Relaxed structures: Pa-3 RuSe2(100) on Pm-3m SrTiO3(100)

2 cells of RuSe2(100) on 5 of SrTiO3(100), with [01-1] along [012]; the film is strained by +3.6% and +3.6% in the plane and −1.5% along its normal. The learned potential PET-MAD placed the film on the substrate, for up to three pairs of terminations. DFT then relaxed up to 6 Å on each side of the interface, with the rest of the substrate held and the rest of the film rigid, and the same atoms of each slab alone.

The interface (75 O, 32 Ru, 64 Se, 25 Sr and 25 Ti atoms), relaxed in r2SCAN+rVV10:
221
Lattice="3.902 7.804 0 -7.804 3.902 0 0 0 56" pbc="T T F"
O -3.856 1.979 6.918
O 0.046 1.979 6.918
O -5.815 3.936 6.911
O -1.913 3.936 6.911
O -3.856 5.881 6.918
O 0.046 5.881 6.918
O -5.815 7.838 6.911
O -1.913 7.838 6.911
O 1.989 7.838 6.911
O -3.856 9.783 6.918
Ti -2.012 1.905 7.005
Ti -5.914 5.807 7.005
Ti -2.012 5.807 7.005
Ti 1.89 5.807 7.005
Ti -2.012 9.709 7.005
Sr -3.937 3.886 8.745
Sr -0.035 3.886 8.745
Sr -3.937 7.788 8.745
Sr -0.035 7.788 8.745
Sr 3.867 7.788 8.745
O -1.932 1.957 8.846
O -5.834 5.859 8.846
O -1.932 5.859 8.846
O 1.97 5.859 8.846
O -1.932 9.761 8.846
Ti -1.994 1.948 10.814
O -3.88 1.952 10.796
O 0.022 1.952 10.796
O -5.825 3.902 10.797
O -1.923 3.902 10.797
Ti -5.896 5.85 10.814
Ti -1.994 5.85 10.814
Ti 1.908 5.85 10.814
O -3.88 5.854 10.796
O 0.022 5.854 10.796
O -5.825 7.804 10.797
O -1.923 7.804 10.797
O 1.979 7.804 10.797
O -3.88 9.755 10.796
Ti -1.994 9.752 10.814
Sr 0 0 12.735
O -1.951 1.951 12.735
Sr -3.902 3.902 12.735
Sr 0 3.902 12.735
O -5.853 5.853 12.735
O -1.951 5.853 12.735
O 1.951 5.853 12.735
Sr -3.902 7.804 12.735
Sr 0 7.804 12.735
O -1.951 9.755 12.735
O -3.902 1.951 14.686
Ti -1.951 1.951 14.686
O 0 1.951 14.686
O -5.853 3.902 14.686
O -1.951 3.902 14.686
O 1.951 3.902 14.686
Ti -5.853 5.853 14.686
O -3.902 5.853 14.686
Ti -1.951 5.853 14.686
O 0 5.853 14.686
Ti 1.951 5.853 14.686
O -1.951 7.804 14.686
O 1.951 7.804 14.686
O -3.902 9.755 14.686
Ti -1.951 9.755 14.686
Sr 0 0 16.637
O -1.951 1.951 16.637
Sr -3.902 3.902 16.637
Sr 0 3.902 16.637
O -5.853 5.853 16.637
O -1.951 5.853 16.637
O 1.951 5.853 16.637
Sr -3.902 7.804 16.637
Sr 0 7.804 16.637
O -1.951 9.755 16.637
O -3.902 1.951 18.588
Ti -1.951 1.951 18.588
O 0 1.951 18.588
O -5.853 3.902 18.588
O -1.951 3.902 18.588
O 1.951 3.902 18.588
Ti -5.853 5.853 18.588
O -3.902 5.853 18.588
Ti -1.951 5.853 18.588
O 0 5.853 18.588
Ti 1.951 5.853 18.588
O -1.951 7.804 18.588
O 1.951 7.804 18.588
O -3.902 9.755 18.588
Ti -1.951 9.755 18.588
O -1.952 1.956 20.518
Sr -7.799 3.906 20.494
Sr -3.899 3.903 20.495
Sr 0 3.9 20.492
O -5.852 5.833 20.518
O -1.958 5.845 20.531
O 1.958 5.857 20.514
Sr -3.906 7.803 20.496
Sr 0.006 7.801 20.495
O -1.953 9.767 20.542
O -5.846 7.813 22.424
O 1.957 7.79 22.445
Ti -1.939 1.93 22.526
O 0 1.946 22.457
O -3.892 1.951 22.465
O -5.848 3.902 22.545
O -1.943 3.895 22.52
O -3.909 5.846 22.479
Ti -5.846 5.871 22.534
Ti -1.958 5.859 22.537
O -0.012 5.852 22.492
Ti 1.957 5.855 22.523
O -1.955 7.805 22.476
Ti -1.935 9.749 22.54
O -3.882 9.761 22.523
Sr -7.777 3.925 24.249
Sr -3.874 3.878 24.23
Sr -0.002 3.911 24.221
Sr -3.906 7.818 24.268
Sr 0.002 7.801 24.255
O -1.931 1.833 24.419
O 1.937 5.827 24.4
O -2.02 5.888 24.447
O -5.904 5.984 24.415
O -1.851 9.697 24.482
Se -1.994 3.793 27.011
Se -5.415 4.207 27.021
Se 0.44 6.154 26.993
Se -3.985 9.663 27.006
Ru -3.516 5.588 27.724
Ru 2.303 7.567 27.723
Ru -1.662 9.672 27.676
Ru 0.341 3.784 27.751
Se -3.016 1.812 28.221
Se -1.531 7.143 28.224
Se -4.96 7.64 28.245
Se 0.396 1.314 28.254
Se -0.535 4.23 29.89
Se -3.948 4.75 29.877
Se 1.912 6.699 29.875
Se -2.454 10.076 29.859
Ru -2.509 2.77 30.542
Ru -6.407 4.732 30.544
Ru -0.551 6.674 30.54
Ru -4.444 8.618 30.538
Se -1.055 0.797 31.241
Se 1.375 3.27 31.242
Se -3.002 6.652 31.24
Se -0.58 9.117 31.236
Se -2.04 3.707 32.794
Se -5.471 4.247 32.792
Se 0.382 6.197 32.792
Se -3.991 9.56 32.794
Ru 0.418 3.742 33.481
Ru -3.484 5.691 33.483
Ru 2.369 7.642 33.483
Ru -1.533 9.595 33.481
Se 0.456 1.283 34.17
Se -2.974 1.822 34.169
Se -1.495 7.136 34.17
Se -4.925 7.675 34.169
Se -0.517 4.21 35.727
Se -3.95 4.747 35.727
Se 1.903 6.698 35.727
Se -2.468 10.063 35.727
Ru -2.505 2.765 36.414
Ru -6.409 4.714 36.414
Ru -0.556 6.665 36.414
Ru -4.456 8.618 36.414
Se -1.065 0.779 37.103
Se 1.36 3.271 37.103
Se -3.016 6.632 37.103
Se -0.591 9.124 37.103
Se -2.04 3.707 38.66
Se -5.471 4.247 38.658
Se 0.382 6.197 38.658
Se -3.991 9.56 38.66
Ru 0.418 3.742 39.347
Ru -3.484 5.691 39.349
Ru 2.369 7.642 39.349
Ru -1.533 9.595 39.347
Se 0.456 1.283 40.036
Se -2.974 1.822 40.035
Se -1.495 7.136 40.036
Se -4.925 7.675 40.035
Se -0.517 4.21 41.593
Se -3.95 4.747 41.593
Se 1.903 6.698 41.593
Se -2.468 10.063 41.593
Ru -2.505 2.765 42.28
Ru -6.409 4.714 42.281
Ru -0.556 6.665 42.281
Ru -4.456 8.618 42.28
Se -1.065 0.779 42.969
Se 1.36 3.271 42.969
Se -3.016 6.632 42.969
Se -0.591 9.124 42.969
Se -2.017 3.73 44.526
Se -5.44 4.239 44.526
Se 0.413 6.19 44.526
Se -3.968 9.583 44.526
Ru 0.429 3.75 45.215
Ru -3.47 5.686 45.216
Ru 2.383 7.637 45.216
Ru -1.522 9.603 45.215
Se 0.451 1.292 45.877
Se -2.979 1.818 45.874
Se -1.5 7.144 45.877
Se -4.93 7.671 45.874
Se -0.559 4.209 47.555
Se -3.986 4.727 47.556
Se 1.868 6.678 47.556
Se -2.51 10.062 47.555
Ru -2.566 2.646 48.022
Ru -6.527 4.775 48.027
Ru -0.674 6.726 48.027
Ru -4.517 8.499 48.022
Se -1.05 0.846 48.783
Se 1.406 3.226 48.785
Se -3.002 6.699 48.783
Se -0.545 9.079 48.785

The strained slab of Pa-3 RuSe2(100) alone (32 Ru and 64 Se atoms), relaxed in r2SCAN+rVV10:
96
Lattice="3.902 7.804 0 -7.804 3.902 0 0 0 35.84" pbc="T T F"
Se -1.952 3.736 7.016
Se -5.345 4.157 7.016
Se 0.508 6.108 7.016
Se -3.905 9.589 7.015
Ru 0.367 3.757 7.764
Ru -3.477 5.532 7.764
Ru 2.375 7.484 7.764
Ru -1.585 9.61 7.764
Se 0.477 1.243 8.268
Se -2.946 1.758 8.268
Se -1.474 7.096 8.268
Se -4.896 7.61 8.268
Se -0.46 4.182 9.912
Se -3.883 4.696 9.912
Se 1.969 6.648 9.911
Se -2.412 10.034 9.912
Ru -2.436 2.719 10.577
Ru -6.341 4.679 10.576
Ru -0.489 6.631 10.576
Ru -4.389 8.573 10.577
Se -0.994 0.748 11.275
Se 1.433 3.219 11.274
Se -2.946 6.602 11.275
Se -0.518 9.073 11.274
Se -1.976 3.662 12.832
Se -5.407 4.201 12.83
Se 0.446 6.152 12.83
Se -3.927 9.515 12.832
Ru 0.481 3.697 13.519
Ru -3.42 5.646 13.522
Ru 2.433 7.597 13.522
Ru -1.47 9.55 13.519
Se 0.52 1.238 14.208
Se -2.91 1.777 14.207
Se -1.431 7.091 14.208
Se -4.861 7.63 14.207
Se -0.453 4.165 15.765
Se -3.887 4.702 15.765
Se 1.966 6.653 15.765
Se -2.404 10.018 15.765
Ru -2.441 2.72 16.452
Ru -6.345 4.669 16.453
Ru -0.492 6.62 16.453
Ru -4.392 8.573 16.452
Se -1.001 0.734 17.141
Se 1.423 3.226 17.141
Se -2.952 6.587 17.141
Se -0.527 9.079 17.141
Se -1.976 3.662 18.698
Se -5.407 4.201 18.696
Se 0.446 6.152 18.696
Se -3.927 9.515 18.698
Ru 0.481 3.697 19.385
Ru -3.42 5.646 19.388
Ru 2.433 7.597 19.388
Ru -1.47 9.55 19.385
Se 0.52 1.238 20.074
Se -2.91 1.777 20.073
Se -1.431 7.091 20.074
Se -4.861 7.63 20.073
Se -0.453 4.165 21.631
Se -3.887 4.702 21.631
Se 1.966 6.653 21.631
Se -2.404 10.018 21.631
Ru -2.441 2.72 22.318
Ru -6.345 4.669 22.319
Ru -0.492 6.62 22.319
Ru -4.392 8.573 22.318
Se -1.001 0.734 23.007
Se 1.423 3.226 23.007
Se -2.952 6.587 23.007
Se -0.527 9.079 23.007
Se -1.953 3.685 24.564
Se -5.376 4.194 24.564
Se 0.477 6.145 24.564
Se -3.904 9.538 24.564
Ru 0.493 3.705 25.254
Ru -3.406 5.641 25.254
Ru 2.447 7.592 25.254
Ru -1.458 9.558 25.254
Se 0.515 1.246 25.915
Se -2.915 1.773 25.912
Se -1.436 7.099 25.915
Se -4.866 7.626 25.912
Se -0.495 4.164 27.594
Se -3.922 4.682 27.595
Se 1.931 6.633 27.595
Se -2.446 10.017 27.594
Ru -2.502 2.601 28.06
Ru -6.464 4.73 28.065
Ru -0.611 6.681 28.065
Ru -4.453 8.454 28.06
Se -0.987 0.8 28.821
Se 1.47 3.181 28.823
Se -2.938 6.653 28.821
Se -0.481 9.034 28.823

The interface (75 O, 32 Ru, 64 Se, 25 Sr and 25 Ti atoms), relaxed in r2SCAN+rVV10:
221
Lattice="3.902 7.804 0 -7.804 3.902 0 0 0 56" pbc="T T F"
O -1.954 1.948 7.129
O -5.856 5.85 7.129
O -1.954 5.85 7.129
O 1.948 5.85 7.129
O -1.954 9.752 7.129
Sr -7.8 3.904 7.337
Sr -3.898 3.904 7.337
Sr 0.004 3.904 7.337
Sr -3.898 7.806 7.337
Sr 0.004 7.806 7.337
Ti -1.95 1.952 9.029
Ti -5.852 5.854 9.029
Ti -1.95 5.854 9.029
Ti 1.952 5.854 9.029
Ti -1.95 9.756 9.029
O -0.001 1.949 9.075
O -5.854 3.9 9.074
O -1.952 3.9 9.074
O 1.95 3.9 9.074
O -3.903 5.851 9.075
O -0.001 5.851 9.075
O -1.952 7.802 9.074
O 1.95 7.802 9.074
O -3.903 9.753 9.075
O -0.001 9.753 9.075
O -1.952 1.949 11.04
O -5.854 5.851 11.04
O -1.952 5.851 11.04
O 1.95 5.851 11.04
O -1.952 9.753 11.04
Sr -7.802 3.903 11.082
Sr -3.9 3.903 11.082
Sr 0.002 3.903 11.082
Sr -3.9 7.805 11.082
Sr 0.002 7.805 11.082
O -3.902 1.951 12.975
Ti -1.951 1.951 12.975
O 0 1.951 12.975
O -5.853 3.902 12.975
O -1.951 3.902 12.975
O 1.951 3.902 12.975
Ti -5.853 5.853 12.975
O -3.902 5.853 12.975
Ti -1.951 5.853 12.975
O 0 5.853 12.975
Ti 1.951 5.853 12.975
O -1.951 7.804 12.975
O 1.951 7.804 12.975
O -3.902 9.755 12.975
Ti -1.951 9.755 12.975
Sr 0 0 14.926
O -1.951 1.951 14.926
Sr -3.902 3.902 14.926
Sr 0 3.902 14.926
O -5.853 5.853 14.926
O -1.951 5.853 14.926
O 1.951 5.853 14.926
Sr -3.902 7.804 14.926
Sr 0 7.804 14.926
O -1.951 9.755 14.926
O -3.902 1.951 16.877
Ti -1.951 1.951 16.877
O 0 1.951 16.877
O -5.853 3.902 16.877
O -1.951 3.902 16.877
O 1.951 3.902 16.877
Ti -5.853 5.853 16.877
O -3.902 5.853 16.877
Ti -1.951 5.853 16.877
O 0 5.853 16.877
Ti 1.951 5.853 16.877
O -1.951 7.804 16.877
O 1.951 7.804 16.877
O -3.902 9.755 16.877
Ti -1.951 9.755 16.877
Sr 0 0 18.828
O -1.951 1.951 18.828
Sr -3.902 3.902 18.828
Sr 0 3.902 18.828
O -5.853 5.853 18.828
O -1.951 5.853 18.828
O 1.951 5.853 18.828
Sr -3.902 7.804 18.828
Sr 0 7.804 18.828
O -1.951 9.755 18.828
O -3.888 1.967 20.668
Ti -5.894 5.847 20.744
Ti -1.97 5.834 20.745
O 0.01 5.863 20.73
O -5.825 7.797 20.68
O -1.956 7.823 20.734
Ti -1.998 1.926 20.784
O -0.014 1.964 20.782
O -5.848 3.931 20.812
O -1.94 3.923 20.78
Ti 1.921 5.817 20.782
O -3.905 5.853 20.826
O 1.961 7.797 20.832
Ti -1.949 9.725 20.778
O -3.871 9.777 20.849
O -2.109 2.004 22.742
Sr -3.927 3.904 22.742
O 1.892 5.642 22.712
O -1.854 5.955 22.677
Sr -3.944 7.793 22.727
O -1.681 9.738 22.744
Sr -0.079 3.881 22.768
O -5.981 6.007 22.759
Sr -0.001 7.74 22.769
Sr -3.908 11.683 22.768
O -3.887 5.942 24.38
O 1.985 7.79 24.359
O -3.854 9.74 24.423
O -1.971 3.971 24.46
Ti -2.053 5.786 24.512
Ti -1.924 1.837 24.649
O -5.763 3.945 24.579
Ti -5.885 5.812 24.586
Ti 1.827 5.773 24.632
O 0.024 5.85 24.628
Ti -2.104 9.662 24.619
O -1.862 7.846 24.707
O 0.024 1.917 24.809
O -5.779 7.812 25.005
O -3.48 1.927 25.53
Se -0.337 4.216 27.098
Se -3.669 4.661 27.092
Se 2.18 6.569 27.137
Se -2.254 10.098 27.165
Ru -3.79 2.278 27.695
Ru 2.017 4.215 27.718
Ru -7.667 4.123 27.796
Ru -1.797 6.056 27.847
Se -1.288 2.259 28.319
Se -5.669 5.63 28.305
Se 0.182 7.6 28.283
Se -3.246 8.089 28.314
Se -4.609 2.709 29.926
Se 1.224 4.655 29.917
Se -2.233 5.178 29.976
Se -4.17 11.06 29.958
Ru -0.781 3.208 30.625
Ru -4.683 5.171 30.63
Ru 1.177 7.129 30.596
Ru -2.733 9.071 30.611
Se -2.761 1.764 31.311
Se -7.133 5.149 31.319
Se -1.284 7.1 31.309
Se -4.712 7.621 31.305
Se -0.318 4.157 32.867
Se -3.749 4.697 32.864
Se 2.104 6.648 32.864
Se -2.269 10.01 32.867
Ru -3.713 2.241 33.554
Ru -7.615 4.19 33.556
Ru -1.762 6.141 33.556
Ru -5.664 8.094 33.554
Se -1.252 2.273 34.242
Se -5.625 5.636 34.243
Se 0.228 7.587 34.243
Se -3.203 8.126 34.242
Se -4.648 2.71 35.799
Se 1.205 4.661 35.799
Se -2.228 5.197 35.8
Se -4.179 11.05 35.8
Ru -0.783 3.215 36.486
Ru -4.687 5.165 36.487
Ru 1.166 7.116 36.487
Ru -2.734 9.068 36.486
Se -2.771 1.77 37.176
Se -7.147 5.131 37.176
Se -1.294 7.082 37.176
Se -4.722 7.623 37.176
Se -0.318 4.157 38.733
Se -3.749 4.697 38.731
Se 2.104 6.648 38.731
Se -2.269 10.01 38.733
Ru -3.713 2.241 39.42
Ru -7.615 4.19 39.422
Ru -1.762 6.141 39.422
Ru -5.664 8.094 39.42
Se -1.252 2.273 40.108
Se -5.625 5.636 40.109
Se 0.228 7.587 40.109
Se -3.203 8.126 40.108
Se -4.648 2.71 41.666
Se 1.205 4.661 41.666
Se -2.228 5.197 41.666
Se -4.179 11.05 41.666
Ru -0.783 3.215 42.352
Ru -4.687 5.165 42.353
Ru 1.166 7.116 42.353
Ru -2.734 9.068 42.352
Se -2.771 1.77 43.042
Se -7.147 5.131 43.042
Se -1.294 7.082 43.042
Se -4.722 7.623 43.042
Se -0.295 4.18 44.599
Se -3.717 4.69 44.598
Se 2.136 6.641 44.598
Se -2.246 10.033 44.599
Ru -3.701 2.249 45.288
Ru -7.601 4.186 45.289
Ru -1.748 6.137 45.289
Ru -5.652 8.102 45.288
Se -1.256 2.268 45.947
Se -5.631 5.644 45.95
Se 0.222 7.595 45.95
Se -3.208 8.121 45.947
Se -4.69 2.709 47.628
Se 1.164 4.66 47.628
Se -2.263 5.178 47.629
Se -4.214 11.031 47.629
Ru -0.844 3.097 48.095
Ru -4.805 5.225 48.1
Ru 1.048 7.176 48.1
Ru -2.795 8.95 48.095
Se -2.725 1.726 48.857
Se -7.132 5.198 48.856
Se -1.279 7.149 48.856
Se -4.676 7.579 48.857
